Relaxed structures: Fm-3m Co2FeSi(100) on Pnnm CuSe2(101)

5 cells of Co2FeSi(100) on 2 of CuSe2(101), with [031] along [1-1-1]; the film is strained by +0.0% and −0.8% in the plane and +0.4% along its normal. The learned potential PET-MAD placed the film on the substrate, for up to three pairs of terminations. DFT then relaxed up to 6 Å on each side of the interface, with the rest of the substrate held and the rest of the film rigid, and the same atoms of each slab alone.

The strained slab of Fm-3m Co2FeSi(100) alone (50 Co, 25 Fe and 25 Si atoms), relaxed in r2SCAN+rVV10:
100
Lattice="6.1953 6.2471 0 -6.1953 6.2471 0 0 0 25.92" pbc="T T F"
Co -0.472 0.939 6.773
Co 2.006 2.188 6.768
Co -1.711 3.438 6.768
Co 0.767 4.687 6.773
Co -2.95 5.937 6.773
Co 3.245 5.937 6.768
Co -0.472 7.186 6.768
Co 2.006 8.435 6.773
Co -1.711 9.685 6.773
Co 0.767 10.934 6.768
Fe 0.147 2.813 8.012
Fe -3.57 4.062 8.012
Si 2.625 4.062 8.018
Si -1.092 5.312 8.018
Fe 5.103 5.312 8.012
Si -4.809 6.561 8.018
Fe 1.386 6.561 8.012
Fe -2.331 7.811 8.012
Si 3.864 7.811 8.018
Si 0.147 9.06 8.018
Co -0.473 0.939 9.492
Co 2.005 2.187 9.493
Co -1.712 3.437 9.493
Co 0.766 4.688 9.492
Co -2.951 5.937 9.492
Co 3.244 5.936 9.493
Co -0.473 7.185 9.493
Co 2.005 8.436 9.492
Co -1.712 9.685 9.492
Co 0.766 10.933 9.493
Si 0.147 2.813 10.824
Si -3.571 4.062 10.824
Fe 2.624 4.062 10.84
Fe -1.093 5.311 10.84
Si 5.103 5.312 10.824
Fe -4.81 6.561 10.84
Si 1.386 6.561 10.824
Si -2.331 7.811 10.824
Fe 3.863 7.81 10.84
Fe 0.146 9.059 10.84
Co -0.473 0.938 12.258
Co 2.005 2.188 12.258
Co -1.713 3.437 12.258
Co 0.765 4.686 12.258
Co -2.952 5.936 12.258
Co 3.244 5.936 12.258
Co -0.474 7.185 12.258
Co 2.005 8.435 12.258
Co -1.713 9.684 12.258
Co 0.765 10.934 12.258
Fe 0.146 2.812 13.662
Fe -3.571 4.062 13.662
Si 2.624 4.062 13.662
Si -1.093 5.311 13.662
Fe 5.102 5.311 13.662
Si -4.81 6.561 13.662
Fe 1.385 6.561 13.662
Fe -2.332 7.81 13.662
Si 3.863 7.81 13.662
Si 0.146 9.059 13.662
Co -0.473 0.938 15.065
Co 2.005 2.188 15.065
Co -1.713 3.437 15.065
Co 0.765 4.686 15.065
Co -2.952 5.936 15.065
Co 3.244 5.936 15.065
Co -0.474 7.185 15.065
Co 2.005 8.435 15.065
Co -1.713 9.684 15.065
Co 0.765 10.934 15.065
Si 0.146 2.812 16.468
Si -3.571 4.062 16.468
Fe 2.624 4.062 16.468
Fe -1.093 5.311 16.468
Si 5.102 5.311 16.468
Fe -4.81 6.561 16.468
Si 1.385 6.561 16.468
Si -2.332 7.81 16.468
Fe 3.863 7.81 16.468
Fe 0.146 9.059 16.468
Co -0.473 0.938 17.871
Co 2.005 2.188 17.871
Co -1.713 3.437 17.871
Co 0.765 4.686 17.871
Co -2.952 5.936 17.871
Co 3.244 5.936 17.871
Co -0.474 7.185 17.871
Co 2.005 8.435 17.871
Co -1.713 9.684 17.871
Co 0.765 10.934 17.871
Fe 0.146 2.812 19.274
Fe -3.571 4.062 19.274
Si 2.624 4.062 19.274
Si -1.093 5.311 19.274
Fe 5.102 5.311 19.274
Si -4.81 6.561 19.274
Fe 1.385 6.561 19.274
Fe -2.332 7.81 19.274
Si 3.863 7.81 19.274
Si 0.146 9.059 19.274

The strained slab of Fm-3m Co2FeSi(100) alone (50 Co, 25 Fe and 25 Si atoms), relaxed in r2SCAN+rVV10:
100
Lattice="6.1953 6.2471 0 -6.1953 6.2471 0 0 0 25.92" pbc="T T F"
Fe -0.179 3.473 6.6
Fe -3.896 4.722 6.6
Fe 4.778 5.972 6.6
Fe 1.06 7.221 6.6
Fe -2.657 8.471 6.6
Si 2.299 4.722 6.677
Si -1.418 5.972 6.677
Si -5.135 7.221 6.677
Si 3.538 8.471 6.677
Si -0.179 9.72 6.677
Co -0.798 1.599 8.052
Co 1.68 2.848 8.055
Co -2.037 4.098 8.055
Co 0.441 5.347 8.052
Co -3.277 6.597 8.052
Co 2.919 6.597 8.055
Co -0.798 7.846 8.055
Co 1.68 9.096 8.052
Co -2.037 10.345 8.052
Co 0.441 11.594 8.055
Fe 2.299 4.722 9.449
Fe -1.418 5.972 9.449
Fe -5.135 7.221 9.449
Fe 3.538 8.471 9.449
Fe -0.179 9.72 9.449
Si -0.179 3.473 9.464
Si -3.896 4.723 9.464
Si 4.777 5.972 9.464
Si 1.06 7.221 9.464
Si -2.657 8.471 9.464
Co -0.798 1.599 10.859
Co 1.68 2.848 10.861
Co -2.037 4.098 10.861
Co 0.441 5.347 10.859
Co -3.277 6.596 10.859
Co 2.919 6.597 10.861
Co -0.798 7.846 10.861
Co 1.68 9.095 10.859
Co -2.037 10.345 10.859
Co 0.441 11.594 10.861
Fe -0.179 3.473 12.258
Fe -3.896 4.722 12.258
Si 2.299 4.723 12.258
Si -1.418 5.972 12.258
Fe 4.777 5.972 12.258
Si -5.135 7.221 12.258
Fe 1.06 7.221 12.258
Fe -2.657 8.471 12.258
Si 3.538 8.471 12.258
Si -0.179 9.72 12.258
Co -0.798 1.599 13.662
Co 1.68 2.848 13.662
Co -2.037 4.098 13.662
Co 0.441 5.347 13.662
Co -3.277 6.597 13.662
Co 2.919 6.597 13.662
Co -0.798 7.846 13.662
Co 1.68 9.095 13.662
Co -2.037 10.345 13.662
Co 0.441 11.594 13.662
Si -0.179 3.473 15.065
Si -3.896 4.722 15.065
Fe 2.299 4.723 15.065
Fe -1.418 5.972 15.065
Si 4.777 5.972 15.065
Fe -5.135 7.221 15.065
Si 1.06 7.221 15.065
Si -2.657 8.471 15.065
Fe 3.538 8.471 15.065
Fe -0.179 9.72 15.065
Co -0.798 1.599 16.468
Co 1.68 2.848 16.468
Co -2.037 4.098 16.468
Co 0.441 5.347 16.468
Co -3.277 6.597 16.468
Co 2.919 6.597 16.468
Co -0.798 7.846 16.468
Co 1.68 9.095 16.468
Co -2.037 10.345 16.468
Co 0.441 11.594 16.468
Fe -0.179 3.473 17.871
Fe -3.896 4.722 17.871
Si 2.299 4.723 17.871
Si -1.418 5.972 17.871
Fe 4.777 5.972 17.871
Si -5.135 7.221 17.871
Fe 1.06 7.221 17.871
Fe -2.657 8.471 17.871
Si 3.538 8.471 17.871
Si -0.179 9.72 17.871
Co -0.798 1.599 19.274
Co 1.68 2.848 19.274
Co -2.037 4.098 19.274
Co 0.441 5.347 19.274
Co -3.277 6.597 19.274
Co 2.919 6.597 19.274
Co -0.798 7.846 19.274
Co 1.68 9.095 19.274
Co -2.037 10.345 19.274
Co 0.441 11.594 19.274
